Relaxed structures: Fm-3m Co2FeGa(110) on Pnma PrScO3(001)

2 cells of Co2FeGa(110) on 1 of PrScO3(001), with [001] along [100]; the film is strained by +2.7% and +0.5% in the plane and −1.8% along its normal. The learned potential PET-MAD placed the film on the substrate, for up to three pairs of terminations. DFT then relaxed up to 6 Å on each side of the interface, with the rest of the substrate held and the rest of the film rigid, and the same atoms of each slab alone.

The interface (24 Co, 12 Fe, 12 Ga, 42 O, 14 Pr and 14 Sc atoms), relaxed in r2SCAN+rVV10:
118
Lattice="5.8046 0 0 0 8.0379 0 0 0 44.8" pbc="T T F"
O 2.038 0.124 7.252
O 2.036 3.898 7.25
O 0.098 6.031 7.685
Pr 2.793 6.033 7.976
Pr 3.079 2.016 8.076
Sc 0.213 4.066 8.147
Sc 0.214 7.996 8.148
O 5.55 2.012 8.274
O 4.132 4.41 9.256
O 4.135 7.643 9.259
O 1.125 4.326 9.892
O 1.126 7.727 9.89
O 2.69 2.011 10.371
Pr 5.515 6.028 10.83
Sc 2.928 4.026 10.929
Sc 2.928 8.033 10.929
Pr 0.275 2.011 10.98
O 3.104 6.03 11.483
O 4.631 0.45 12.079
O 4.63 3.569 12.079
O 1.736 0.442 12.627
O 1.736 3.577 12.627
O 0.213 6.028 13.164
Sc 0 0 13.748
Pr 3.215 2.01 13.669
Sc 0 4.019 13.748
Pr 2.59 6.028 13.826
O 5.592 2.01 14.331
O 4.069 4.461 14.869
O 4.069 7.596 14.869
O 1.167 4.461 15.431
O 1.167 7.596 15.431
O 2.689 2.01 15.969
Pr 5.492 6.028 16.474
Sc 2.902 0 16.552
Pr 0.312 2.01 16.631
Sc 2.902 4.019 16.552
O 3.115 6.028 17.136
O 4.638 0.442 17.673
O 4.638 3.577 17.673
O 1.736 0.442 18.235
O 1.736 3.577 18.235
O 0.213 6.028 18.773
Pr 3.215 2.01 19.278
Sc 0 0 19.356
Sc 0 4.019 19.356
Pr 2.59 6.028 19.435
O 5.592 2.01 19.94
O 4.069 4.461 20.477
O 4.069 7.596 20.477
O 1.178 4.456 21.027
O 1.178 7.601 21.027
O 2.691 2.01 21.59
Pr 5.492 6.029 22.079
Sc 2.898 0.016 22.158
Pr 0.316 2.009 22.237
Sc 2.898 4.003 22.158
O 3.105 6.029 22.693
O 4.684 0.371 23.206
O 4.683 3.647 23.207
O 1.699 0.41 23.863
O 1.698 3.609 23.863
O 0.218 6.028 24.465
Sc 5.705 0.014 24.919
Sc 5.705 4.005 24.919
Pr 2.606 6.029 24.951
Pr 3.111 2.01 25.06
O 5.508 2.009 25.469
O 3.888 4.272 25.802
O 3.887 7.785 25.8
Co 5.518 2.006 27.515
Fe 3.999 4.042 27.709
Fe 3.999 8.006 27.708
Ga 1.159 4.015 27.773
Co 5.528 6.024 27.811
Ga 1.157 8.034 27.772
Co 2.513 2.005 27.883
Co 2.532 6.024 27.93
Co 2.61 0.005 29.744
Ga 4.084 2.004 29.689
Co 2.611 4.004 29.744
Co 5.47 4.018 29.71
Co 5.47 8.028 29.711
Fe 1.09 2.005 29.751
Fe 1.127 6.023 29.803
Ga 4.054 6.023 29.785
Ga 1.134 -0.001 31.71
Co 2.589 2.005 31.699
Co 5.478 2.004 31.721
Ga 1.134 4.009 31.71
Fe 4.035 4.01 31.728
Co 2.586 6.023 31.744
Co 5.489 6.023 31.746
Fe 4.035 8.037 31.728
Fe 1.132 2.004 33.702
Ga 4.035 2.004 33.702
Co 2.583 4.014 33.702
Co 5.486 4.014 33.702
Fe 1.132 6.023 33.702
Ga 4.035 6.023 33.702
Co 2.583 8.033 33.702
Co 5.486 8.033 33.702
Co 2.583 2.004 35.666
Co 5.486 2.004 35.666
Ga 1.132 4.014 35.666
Fe 4.035 4.014 35.666
Co 2.583 6.023 35.666
Co 5.486 6.023 35.666
Ga 1.132 8.033 35.666
Fe 4.035 8.033 35.666
Fe 1.132 2.004 37.629
Ga 4.035 2.004 37.629
Co 2.583 4.014 37.629
Co 5.486 4.014 37.629
Fe 1.132 6.023 37.629
Ga 4.035 6.023 37.629
Co 2.583 8.033 37.629
Co 5.486 8.033 37.629

The strained slab of Fm-3m Co2FeGa(110) alone (24 Co, 12 Fe and 12 Ga atoms), relaxed in r2SCAN+rVV10:
48
Lattice="5.8046 0 0 0 8.0379 0 0 0 23.04" pbc="T T F"
Ga 1.08 4.014 6.515
Ga 1.08 8.033 6.515
Co 2.513 2.004 6.565
Co 5.451 2.004 6.565
Co 2.513 6.023 6.565
Co 5.451 6.023 6.565
Fe 3.982 4.014 6.666
Fe 3.982 8.033 6.666
Fe 1.08 2.004 8.536
Co 2.532 4.014 8.534
Co 5.432 4.014 8.535
Fe 1.08 6.023 8.536
Co 2.532 8.033 8.534
Co 5.432 8.033 8.535
Ga 3.982 2.004 8.557
Ga 3.982 6.023 8.557
Co 2.526 2.004 10.518
Co 5.438 2.004 10.518
Ga 1.08 4.013 10.525
Fe 3.982 4.014 10.534
Co 2.526 6.023 10.518
Co 5.438 6.023 10.518
Ga 1.08 8.032 10.525
Fe 3.982 8.033 10.534
Fe 1.08 2.004 12.502
Ga 3.982 2.004 12.502
Co 2.531 4.013 12.502
Co 5.433 4.013 12.502
Fe 1.08 6.023 12.502
Ga 3.982 6.023 12.502
Co 2.531 8.032 12.502
Co 5.433 8.032 12.502
Co 2.531 2.004 14.465
Co 5.433 2.004 14.465
Ga 1.08 4.013 14.465
Fe 3.982 4.013 14.465
Co 2.531 6.023 14.465
Co 5.433 6.023 14.465
Ga 1.08 8.032 14.465
Fe 3.982 8.032 14.465
Fe 1.08 2.004 16.428
Ga 3.982 2.004 16.428
Co 2.531 4.013 16.428
Co 5.433 4.013 16.428
Fe 1.08 6.023 16.428
Ga 3.982 6.023 16.428
Co 2.531 8.032 16.428
Co 5.433 8.032 16.428
